Relaxed structures from a DFT study of a Si vacancy near the interface of Si3N4 on Si(001)

They can include metastable forms and reference structures, such as a clean host or a free molecule. Learned potentials proposed many of the starting structures, and made any amorphous part.

A periodic cell (H18N72Si162, charge +1, net moment 1 μB), relaxed in HSE06:
252
Lattice="11.5491 0 0 0 11.5491 0 0.5542 0.4135 28.1478" pbc="T T T"
Si 6.592 8.931 -0.002
N 6.852 3.537 0.066
N 6.653 10.616 0.101
N 11.523 4.832 0.232
N 4.283 0.126 0.483
N 3.961 3.663 0.533
H 0.331 5.75 0.465
Si 9.761 0.413 0.758
Si 9.734 8.452 0.941
Si 2.737 2.469 0.97
Si 9.96 4.519 1.007
Si 2.648 0.101 1.07
Si 5.62 3.767 1.255
Si 2.846 8.079 1.387
Si 5.738 11.398 1.373
Si 5.221 7.913 1.554
Si 9.967 2.357 2.182
Si 9.766 6.404 2.35
Si 9.641 10.214 2.449
Si 5.834 5.853 2.478
Si 5.947 1.916 2.603
Si 2.16 6.204 2.613
Si 2.2 9.978 2.664
Si 5.762 9.727 2.945
Si 7.848 6.101 3.735
Si 8.026 2.191 3.77
Si 0.117 6.232 3.77
Si 0.089 10.019 3.771
Si 3.897 2.137 3.856
Si 11.585 2.303 3.912
Si 4.021 5.954 3.98
Si 7.859 9.906 3.961
Si 3.895 9.904 4.25
Si 7.909 4.148 5.106
Si 0.161 4.27 5.148
Si 0.166 0.332 5.218
Si 7.891 0.323 5.246
Si 7.85 7.939 5.232
Si 0.14 8.088 5.194
Si 4 4.025 5.265
Si 3.938 0.357 5.401
Si 3.971 7.875 5.374
Si 5.988 4.106 6.539
Si 9.784 4.157 6.543
Si 5.96 0.327 6.635
Si 9.791 0.28 6.633
Si 2.054 4.124 6.58
Si 2.014 7.949 6.631
Si 5.95 7.953 6.627
Si 9.78 7.964 6.583
Si 2.011 0.296 6.701
Si 9.797 2.246 7.938
Si 5.949 6.013 7.946
Si 2.02 2.241 7.998
Si 5.965 2.243 7.98
Si 2.044 6.024 7.969
Si 9.796 6.047 7.959
Si 2.056 9.86 7.992
Si 5.944 9.889 7.957
Si 9.782 9.864 7.98
Si 3.997 2.226 9.298
Si 7.89 2.232 9.33
Si 4.001 6.027 9.289
Si 7.861 6.023 9.317
Si 11.702 6.003 9.347
Si 4.009 9.848 9.313
Si 7.848 9.848 9.346
Si 11.674 2.225 9.366
Si 11.701 9.819 9.365
Si 11.7 0.243 10.639
Si 4.005 0.255 10.601
Si 7.875 0.268 10.624
Si 3.989 4.136 10.685
Si 7.867 4.142 10.726
Si 4.005 7.912 10.702
Si 7.843 7.9 10.733
Si 11.707 4.13 10.755
Si 11.715 7.883 10.754
Si 5.932 0.279 11.937
Si 9.785 0.178 11.98
Si 2.093 0.255 11.964
Si 2.104 4.128 12.103
Si 5.902 4.136 12.052
Si 9.786 4.125 12.099
Si 9.775 7.838 12.101
Si 2.109 7.878 12.126
Si 5.903 7.879 12.109
Si 9.798 2.11 13.277
Si 5.871 2.175 13.326
Si 2.064 9.899 13.332
Si 5.966 9.917 13.284
Si 2.137 2.147 13.359
Si 9.784 9.802 13.357
Si 2.134 5.972 13.606
Si 5.872 5.955 13.568
Si 9.789 5.967 13.595
Si 7.846 2.053 14.536
Si 11.72 2.05 14.601
Si 4.036 10.043 14.578
Si 7.853 9.766 14.681
Si 11.699 9.801 14.714
Si 4.015 2.216 14.799
Si 7.803 5.873 14.926
Si 11.754 5.949 14.987
Si 4.017 5.944 15.121
Si 7.849 11.745 15.923
Si 4.117 8.233 15.973
Si 11.641 11.742 16.021
Si 4.008 0.295 16.129
Si 7.864 3.765 16.09
Si 11.715 3.81 16.106
Si 7.765 7.891 16.15
Si 11.839 7.996 16.244
Si 3.992 3.815 16.581
H 9.614 9.813 17.14
Si 9.685 0.683 17.287
Si 9.796 3.156 17.287
Si 9.743 8.32 17.3
Si 2.36 8.673 17.402
Si 6.027 11.708 17.381
Si 1.991 11.781 17.402
Si 5.897 8.537 17.471
Si 6.169 3.22 17.651
Si 1.808 3.3 17.736
N 6.079 10.142 18.171
N 2.114 10.237 18.257
N 6.28 1.554 18.447
N 1.63 1.632 18.48
N 2.774 7.418 18.551
N 5.642 7.379 18.744
H 6.388 6.697 18.834
N 9.809 3.979 18.881
H 11.588 7.174 18.884
H 6.818 10.106 18.881
N 6.652 4.321 18.96
N 1.342 4.505 18.951
N 4.023 5.074 19.445
Si 4.179 6.808 19.418
N 11.147 9.858 19.43
Si 9.945 11.124 19.394
Si 1.359 7.309 19.537
Si 9.843 8.682 19.61
Si 8.229 4.042 19.677
Si 11.337 4.222 19.763
Si 1.255 10.123 19.788
Si 0.794 1.344 20.044
N 8.775 10.04 20.121
N 10.687 0.838 20.22
Si 6.42 1.673 20.203
Si 5.374 4.279 20.204
Si 2.478 4.869 20.272
H 10.066 1.617 20.407
N 7.827 2.596 20.616
N 1.64 8.706 20.557
N 5.106 2.678 20.699
N 0.514 2.899 20.66
N 1.744 6.305 20.815
N 1.604 11.509 20.797
H 4.01 10.204 20.854
N 9.318 7.721 20.981
H 6.158 8.634 20.995
N 8.393 5.018 21.095
N 4.162 7.126 21.201
N 10.954 5.035 21.274
N 5.995 0.526 21.476
Si 2.585 7.682 21.526
H 6.52 5.75 21.634
Si 8.368 9.168 21.583
N 5.782 5.062 21.691
Si 9.599 6.112 21.687
N 6.642 9.182 21.703
N 3.091 4.345 21.827
N 4.005 10.352 21.863
Si 11.255 3.461 22.043
Si 8.305 3.557 21.997
Si 4.89 1.748 22.135
Si 4.286 5.659 22.244
Si 2.667 11.426 22.209
Si 5.718 10.53 22.252
N 3.178 1.529 22.36
N 9.792 2.745 22.374
H 11.614 8.621 22.441
H 11.009 11.531 22.742
Si 2.507 3.062 22.832
N 11.321 7.871 23.055
N 2.424 7.986 23.122
N 0.824 3.025 23.219
N 8.977 9.47 23.218
N 9.258 6.37 23.422
N 8.004 3.753 23.715
N 8.249 0.882 23.819
N 5.469 1.973 23.785
Si 9.826 8.017 23.815
N 2.104 10.754 23.768
N 10.889 11.463 23.751
Si 9.119 2.361 23.888
Si 1.119 7.349 23.949
N 4.231 5.861 23.972
N 6.08 10.755 23.968
Si 9.239 11.011 24.137
N 1.367 5.715 24.174
H 4.441 7.841 24.231
Si 2.685 9.177 24.297
Si 6.619 0.815 24.394
N 3.09 3.445 24.382
Si 8.389 5.268 24.494
H 0.612 5.218 24.634
N 4.323 8.748 24.673
Si 0.784 11.44 24.702
Si 11.985 2.684 24.83
Si 2.837 5.11 24.792
Si 4.485 2.7 25.036
N 7.027 6.205 24.952
N 10.281 2.463 25.068
Si 5.488 5.531 25.092
Si 5.603 9.679 25.239
N 1.425 8.378 25.322
N 1.296 1.381 25.432
N 10.115 8.321 25.539
N 5.229 4.014 25.835
N 8.828 10.762 25.815
N 11.966 3.972 25.964
N 9.133 4.836 26.03
N 6.64 0.949 26.137
N 11.868 10.652 26.1
N 3.961 1.572 26.23
Si 11.669 8.974 26.234
Si 10.308 3.651 26.269
N 7.006 8.752 26.276
Si 8.839 9.154 26.324
N 2.825 5.197 26.544
Si 6.768 6.983 26.503
N 4.845 10.468 26.509
N 5.212 6.359 26.688
Si 2.329 1.517 26.786
Si 5.127 0.53 26.92
H 4.096 9.961 26.955
Si 8.072 11.889 26.982
Si 4.421 4.891 27.138
Si 1.465 4.399 27.225
H 10.234 3.219 27.664
Si 8.609 5.052 27.7
N 7.818 6.551 27.747
N 9.111 1.285 27.84
Si 12.037 10.993 27.778
N 2.093 2.924 27.857
N 2.118 11.714 27.885
N 8.869 8.958 28.036
N 11.622 9.203 28.003
H 7.694 2.974 28.113
H 8.439 7.295 28.051
H 2.953 8.514 28.117

A periodic cell (H18N72Si162), relaxed in HSE06:
252
Lattice="11.5491 0 0 0 11.5491 0 0.5542 0.4135 28.1478" pbc="T T T"
N 7.022 3.593 0.053
N 6.661 10.715 0.199
N 0.067 4.667 0.38
Si 6.801 9.07 0.511
N 4.164 0.156 0.567
H 0.495 5.565 0.565
Si 9.775 0.406 0.734
N 4.207 3.863 0.717
Si 9.77 8.427 0.936
Si 9.982 4.528 1.033
Si 2.541 11.226 1.071
H 2.234 6.578 1.162
Si 5.921 3.95 1.31
Si 5.667 11.478 1.431
Si 1.48 1.813 1.502
Si 5.129 7.967 1.451
Si 3.386 2.886 1.851
Si 9.871 2.363 2.184
Si 9.844 6.433 2.358
Si 9.671 10.206 2.441
Si 6.01 6.053 2.484
Si 6.163 2.001 2.589
Si 2.222 7.043 2.579
Si 2.172 9.488 2.681
Si 5.766 9.733 2.934
Si 0.222 2.283 3.552
Si 0.24 6.338 3.717
Si 8.118 2.213 3.785
Si 7.962 6.177 3.781
Si 0.119 10.007 3.782
Si 4.285 2.297 3.934
Si 4.083 6.191 3.857
Si 7.872 9.953 3.951
Si 3.888 9.917 4.216
Si 0.294 4.258 4.942
Si 0.206 0.409 5.087
Si 7.991 4.197 5.094
Si 7.946 0.354 5.247
Si 4.08 4.261 5.218
Si 0.139 8.113 5.229
Si 3.961 0.396 5.322
Si 7.915 8.01 5.259
Si 4.054 7.957 5.423
Si 9.931 4.182 6.43
Si 2.102 4.17 6.489
Si 6.055 4.219 6.511
Si 9.88 0.33 6.575
Si 2.026 0.366 6.613
Si 5.98 0.371 6.584
Si 2.053 7.994 6.619
Si 9.819 8.009 6.626
Si 6.023 8.009 6.658
Si 2.07 2.294 7.935
Si 5.984 2.306 7.917
Si 9.865 2.296 7.88
Si 9.863 6.043 7.916
Si 2.083 6.05 7.928
Si 2.098 9.929 7.943
Si 6.016 6.069 7.966
Si 9.844 9.935 7.966
Si 5.988 9.957 7.952
Si 4.031 2.266 9.26
Si 7.931 2.281 9.261
Si 11.727 2.267 9.325
Si 0.201 6.03 9.325
Si 7.936 6.041 9.305
Si 4.036 6.054 9.265
Si 0.209 9.872 9.346
Si 4.04 9.897 9.288
Si 7.902 9.911 9.326
Si 4.036 0.298 10.581
Si 7.91 0.328 10.598
Si 11.744 0.292 10.622
Si 4.019 4.163 10.664
Si 7.902 4.159 10.706
Si 11.745 4.157 10.735
Si 4.032 7.946 10.672
Si 7.897 7.939 10.698
Si 11.757 7.92 10.726
Si 5.964 0.313 11.917
Si 9.819 0.219 11.96
Si 2.129 0.287 11.955
Si 5.931 4.153 12.033
Si 2.136 4.149 12.09
Si 9.819 4.141 12.082
Si 2.142 7.902 12.108
Si 5.941 7.903 12.072
Si 9.815 7.87 12.083
Si 9.824 2.135 13.278
Si 5.892 2.197 13.32
Si 9.807 9.832 13.342
Si 2.091 9.92 13.319
Si 5.991 9.937 13.26
Si 2.161 2.171 13.357
Si 5.897 5.977 13.545
Si 2.157 5.992 13.592
Si 9.812 5.988 13.577
Si 7.864 2.07 14.535
Si 11.744 2.064 14.603
Si 4.061 10.047 14.57
Si 7.87 9.779 14.67
Si 11.723 9.816 14.702
Si 4.034 2.225 14.8
Si 7.821 5.883 14.915
Si 11.773 5.958 14.975
Si 4.039 5.955 15.108
Si 7.854 11.755 15.918
Si 4.127 8.237 15.976
Si 11.656 11.749 16.018
Si 4.016 0.295 16.124
Si 7.863 3.774 16.098
Si 11.722 3.82 16.111
Si 7.771 7.9 16.144
Si 11.852 8.004 16.233
Si 3.996 3.821 16.583
H 9.626 9.812 17.133
Si 9.693 0.68 17.282
Si 9.798 3.157 17.288
Si 9.753 8.319 17.291
Si 2.368 8.662 17.412
Si 6.029 11.71 17.381
Si 1.999 11.773 17.41
Si 5.9 8.532 17.484
Si 6.159 3.222 17.667
Si 1.808 3.297 17.747
N 6.089 10.142 18.168
N 2.118 10.226 18.264
N 1.636 1.625 18.484
N 6.259 1.551 18.455
N 2.776 7.409 18.564
N 5.631 7.383 18.767
N 9.805 3.964 18.888
H 6.396 6.729 18.896
H 11.595 7.168 18.878
H 6.822 10.11 18.884
N 6.636 4.313 18.98
N 1.336 4.489 18.967
N 11.146 9.84 19.425
Si 9.944 11.106 19.389
N 4.015 5.061 19.472
Si 4.173 6.797 19.452
Si 1.358 7.297 19.548
Si 9.838 8.665 19.607
Si 8.218 4.018 19.682
Si 11.33 4.203 19.78
Si 1.252 10.106 19.796
Si 0.795 1.329 20.05
N 8.772 10.022 20.112
N 10.686 0.823 20.208
Si 6.395 1.658 20.22
Si 5.365 4.271 20.24
Si 2.468 4.849 20.298
H 10.064 1.596 20.414
N 7.817 2.567 20.61
N 1.634 8.69 20.573
N 5.093 2.669 20.728
N 0.511 2.88 20.673
N 1.727 6.287 20.824
N 1.598 11.492 20.798
H 3.999 10.197 20.859
N 9.303 7.698 20.963
H 6.137 8.645 20.978
N 8.38 4.985 21.097
N 4.142 7.098 21.238
N 10.939 5.008 21.29
N 5.969 0.512 21.489
Si 2.564 7.658 21.555
Si 8.352 9.148 21.578
N 5.755 5.048 21.734
H 6.488 5.743 21.7
Si 9.578 6.092 21.688
N 6.627 9.18 21.691
N 3.062 4.322 21.858
N 3.987 10.326 21.87
Si 8.303 3.519 21.994
Si 11.243 3.43 22.059
Si 4.87 1.73 22.165
Si 2.647 11.393 22.224
Si 4.251 5.626 22.305
Si 5.698 10.515 22.276
N 3.157 1.499 22.375
N 9.784 2.693 22.363
H 11.594 8.574 22.508
H 10.927 11.508 22.714
Si 2.487 3.029 22.862
N 11.287 7.805 23.092
N 0.805 2.998 23.241
N 2.395 7.917 23.156
N 8.954 9.439 23.207
N 9.203 6.351 23.4
N 7.999 3.706 23.704
N 10.823 11.433 23.723
N 8.204 0.859 23.828
N 5.431 1.952 23.821
Si 9.775 7.982 23.836
N 2.046 10.69 23.75
Si 9.104 2.314 23.881
N 4.186 5.776 24.041
Si 1.091 7.291 23.995
N 6.039 10.743 23.981
Si 9.179 10.976 24.145
N 1.349 5.672 24.312
H 4.401 7.809 24.316
Si 2.65 9.133 24.318
Si 6.579 0.791 24.432
N 3.058 3.379 24.422
Si 8.369 5.229 24.471
N 4.287 8.742 24.7
Si 0.71 11.368 24.673
Si 11.976 2.615 24.849
H 0.595 5.19 24.795
Si 2.808 5.016 24.904
N 6.986 6.089 24.944
N 10.266 2.422 25.06
Si 4.446 2.642 25.097
Si 5.464 5.435 25.136
N 1.374 8.35 25.338
Si 5.625 9.627 25.263
N 1.274 1.281 25.398
N 10.02 8.291 25.557
N 8.739 10.736 25.81
N 5.217 3.932 25.92
N 11.968 3.882 26.012
N 9.192 4.85 25.967
N 6.983 8.661 26.018
N 11.733 10.601 26.064
N 6.593 0.947 26.182
Si 11.581 8.921 26.215
N 3.899 1.526 26.283
Si 10.293 3.607 26.259
Si 8.676 9.117 26.308
Si 6.731 6.994 26.439
N 4.875 10.437 26.548
N 2.829 4.948 26.693
N 5.186 6.316 26.684
Si 2.267 1.335 26.792
Si 5.079 0.497 26.979
H 4.2 9.868 27.036
Si 8.049 11.886 26.987
Si 4.468 4.851 27.234
Si 1.438 4.162 27.344
Si 8.722 5.144 27.627
N 7.847 6.589 27.644
H 10.137 3.247 27.667
Si 12.007 10.886 27.738
N 9.165 1.261 27.771
N 2.143 11.428 27.769
N 1.736 2.561 27.944
N 8.892 9.015 28.046
N 11.637 9.125 27.984
H 7.861 3.027 28.132
H 8.333 7.361 28.08

A periodic cell (H18N72Si162, net moment 2 μB), relaxed in HSE06:
252
Lattice="11.5491 0 0 0 11.5491 0 0.5542 0.4135 28.1478" pbc="T T T"
N 6.682 3.569 0.024
Si 6.586 8.928 0.022
N 6.638 10.611 0.107
N 11.441 4.844 0.212
H 0.202 5.792 0.382
N 4.275 0.155 0.51
N 3.803 3.656 0.646
Si 9.758 0.441 0.752
Si 9.896 4.49 1.014
Si 9.727 8.449 0.951
Si 2.649 0.171 1.121
Si 2.401 2.534 1.203
Si 5.495 3.747 1.283
Si 2.872 8.088 1.386
Si 5.731 11.401 1.379
Si 5.234 7.906 1.576
Si 10.015 2.367 2.194
Si 9.76 6.398 2.344
Si 9.664 10.228 2.44
Si 5.832 5.838 2.483
Si 6.05 1.905 2.586
Si 2.168 6.21 2.588
Si 2.232 9.985 2.653
Si 5.79 9.728 2.951
Si 0.517 2.455 3.425
Si 8.103 2.2 3.72
Si 7.853 6.099 3.734
Si 0.134 6.255 3.749
Si 0.133 10.059 3.751
Si 4.186 2.03 4
Si 4.022 5.936 3.973
Si 7.892 9.914 3.957
Si 3.921 9.87 4.252
Si 0.317 0.5 5.009
Si 0.237 4.222 5.007
Si 7.952 4.137 5.084
Si 7.963 0.343 5.22
Si 7.878 7.943 5.224
Si 0.169 8.119 5.163
Si 4.048 4.009 5.267
Si 3.999 7.846 5.376
Si 4.04 0.265 5.484
Si 9.939 0.342 6.502
Si 2.07 4.119 6.529
Si 6.04 4.104 6.527
Si 9.88 4.145 6.45
Si 2.038 0.31 6.647
Si 5.984 7.948 6.623
Si 2.034 7.95 6.615
Si 9.821 7.976 6.559
Si 6.068 0.301 6.662
Si 9.853 2.257 7.883
Si 2.076 6.014 7.937
Si 5.995 6.007 7.938
Si 9.855 6.03 7.897
Si 9.858 9.917 7.9
Si 2.059 2.245 7.964
Si 6.008 2.241 7.972
Si 2.086 9.876 7.957
Si 6.009 9.872 7.97
Si 4.029 2.228 9.276
Si 7.948 2.235 9.296
Si 11.712 2.227 9.335
Si 0.187 5.999 9.321
Si 4.033 6.025 9.265
Si 7.925 6.015 9.281
Si 0.189 9.827 9.337
Si 4.043 9.858 9.287
Si 7.935 9.86 9.312
Si 11.73 0.249 10.619
Si 4.034 0.259 10.586
Si 7.915 0.274 10.602
Si 4.019 4.136 10.667
Si 7.91 4.14 10.702
Si 11.738 4.128 10.733
Si 4.035 7.915 10.675
Si 7.907 7.902 10.695
Si 11.746 7.886 10.726
Si 5.966 0.282 11.916
Si 9.817 0.182 11.969
Si 2.119 0.258 11.95
Si 5.936 4.136 12.028
Si 2.132 4.128 12.088
Si 9.819 4.124 12.086
Si 9.815 7.836 12.09
Si 2.138 7.88 12.104
Si 5.947 7.887 12.069
Si 9.821 2.112 13.272
Si 5.895 2.178 13.311
Si 9.806 9.803 13.347
Si 2.086 9.898 13.319
Si 5.992 9.917 13.265
Si 2.156 2.149 13.35
Si 5.902 5.962 13.541
Si 2.155 5.974 13.59
Si 9.815 5.966 13.586
Si 7.864 2.056 14.531
Si 11.74 2.054 14.599
Si 4.059 10.04 14.567
Si 7.871 9.766 14.674
Si 11.72 9.803 14.706
Si 4.034 2.215 14.79
Si 7.822 5.873 14.916
Si 11.776 5.949 14.981
Si 4.041 5.947 15.103
Si 7.857 11.746 15.918
Si 4.126 8.233 15.972
Si 11.653 11.743 16.017
Si 4.017 0.293 16.123
Si 7.866 3.765 16.091
Si 11.721 3.812 16.109
Si 7.774 7.89 16.146
Si 11.85 7.997 16.24
Si 3.998 3.815 16.575
H 9.621 9.809 17.141
Si 9.693 0.681 17.283
Si 9.797 3.159 17.291
Si 9.751 8.316 17.3
Si 2.367 8.672 17.405
Si 6.032 11.709 17.381
Si 1.997 11.781 17.406
Si 5.903 8.533 17.475
Si 6.166 3.221 17.658
Si 1.807 3.301 17.745
N 6.088 10.141 18.168
N 2.115 10.236 18.26
N 1.63 1.631 18.486
N 6.272 1.552 18.455
N 2.778 7.419 18.557
N 5.64 7.383 18.758
N 9.801 3.979 18.888
H 6.391 6.708 18.861
H 11.594 7.175 18.879
H 6.824 10.106 18.881
N 6.642 4.321 18.97
N 1.336 4.5 18.964
Si 4.177 6.809 19.436
N 11.143 9.851 19.433
Si 9.94 11.116 19.392
N 4.017 5.075 19.457
Si 1.36 7.31 19.539
Si 9.836 8.675 19.616
Si 8.22 4.039 19.686
Si 11.327 4.222 19.777
Si 1.251 10.121 19.791
Si 0.786 1.341 20.05
N 8.769 10.033 20.12
N 10.678 0.833 20.218
Si 6.403 1.671 20.216
Si 5.364 4.279 20.22
Si 2.471 4.869 20.286
H 10.056 1.61 20.406
N 7.812 2.595 20.622
N 1.639 8.705 20.559
N 5.091 2.678 20.711
N 0.494 2.894 20.668
N 1.734 6.306 20.819
N 1.594 11.506 20.802
H 3.997 10.211 20.866
N 9.303 7.716 20.985
H 6.145 8.649 20.993
N 8.378 5.016 21.103
N 4.151 7.12 21.221
N 10.938 5.03 21.289
N 5.976 0.528 21.491
Si 2.574 7.68 21.539
Si 8.356 9.167 21.588
N 5.765 5.058 21.711
H 6.502 5.748 21.663
Si 9.58 6.109 21.707
N 6.63 9.19 21.705
N 3.073 4.341 21.842
N 3.989 10.351 21.876
Si 8.282 3.557 22.007
Si 11.232 3.45 22.053
Si 4.871 1.751 22.154
Si 2.65 11.424 22.225
Si 4.269 5.651 22.278
Si 5.702 10.531 22.272
N 3.158 1.529 22.365
N 9.766 2.741 22.384
H 11.582 8.604 22.454
Si 2.481 3.057 22.847
H 10.995 11.514 22.762
N 11.292 7.847 23.06
N 2.4 7.986 23.132
N 0.797 3.007 23.227
N 8.963 9.467 23.221
N 9.214 6.367 23.441
N 7.972 3.749 23.72
N 8.219 0.877 23.826
N 5.437 1.971 23.808
Si 9.801 8.011 23.832
N 2.082 10.754 23.779
N 10.868 11.456 23.77
Si 9.087 2.356 23.898
N 4.203 5.846 24.007
Si 1.098 7.341 23.959
N 6.055 10.75 23.986
Si 9.215 11.009 24.149
N 1.346 5.708 24.178
H 4.416 7.832 24.271
Si 2.659 9.175 24.312
Si 6.59 0.813 24.417
N 3.058 3.436 24.394
Si 8.337 5.262 24.52
H 0.587 5.213 24.64
N 4.296 8.747 24.695
Si 0.766 11.445 24.725
Si 11.949 2.678 24.843
Si 2.802 5.095 24.822
N 6.972 6.189 24.99
N 10.245 2.454 25.078
Si 4.442 2.689 25.069
Si 5.436 5.511 25.161
N 1.398 8.374 25.326
Si 5.576 9.679 25.268
N 1.267 1.385 25.455
N 10.094 8.323 25.548
N 8.793 10.752 25.816
N 5.165 3.996 25.894
N 11.916 3.987 25.945
N 9.068 4.811 26.054
N 11.864 10.649 26.121
N 6.611 0.953 26.155
N 3.915 1.568 26.256
Si 10.266 3.645 26.282
N 6.974 8.743 26.292
Si 11.652 8.975 26.252
Si 8.811 9.147 26.334
Si 6.716 6.975 26.545
N 4.816 10.48 26.527
N 2.769 5.175 26.571
N 5.165 6.331 26.747
Si 2.287 1.527 26.833
Si 5.092 0.543 26.953
H 4.071 9.975 26.983
Si 8.05 11.886 26.992
Si 1.393 4.387 27.237
Si 4.345 4.855 27.222
H 10.23 3.221 27.68
Si 8.521 5.027 27.725
N 9.104 1.282 27.823
N 7.789 6.556 27.772
Si 12.037 10.995 27.805
N 1.962 2.908 27.89
N 2.111 11.72 27.93
H 7.449 3.005 27.98
N 8.86 8.957 28.042
N 11.616 9.193 28.014
H 8.436 7.286 28.052
H 2.991 8.526 28.112
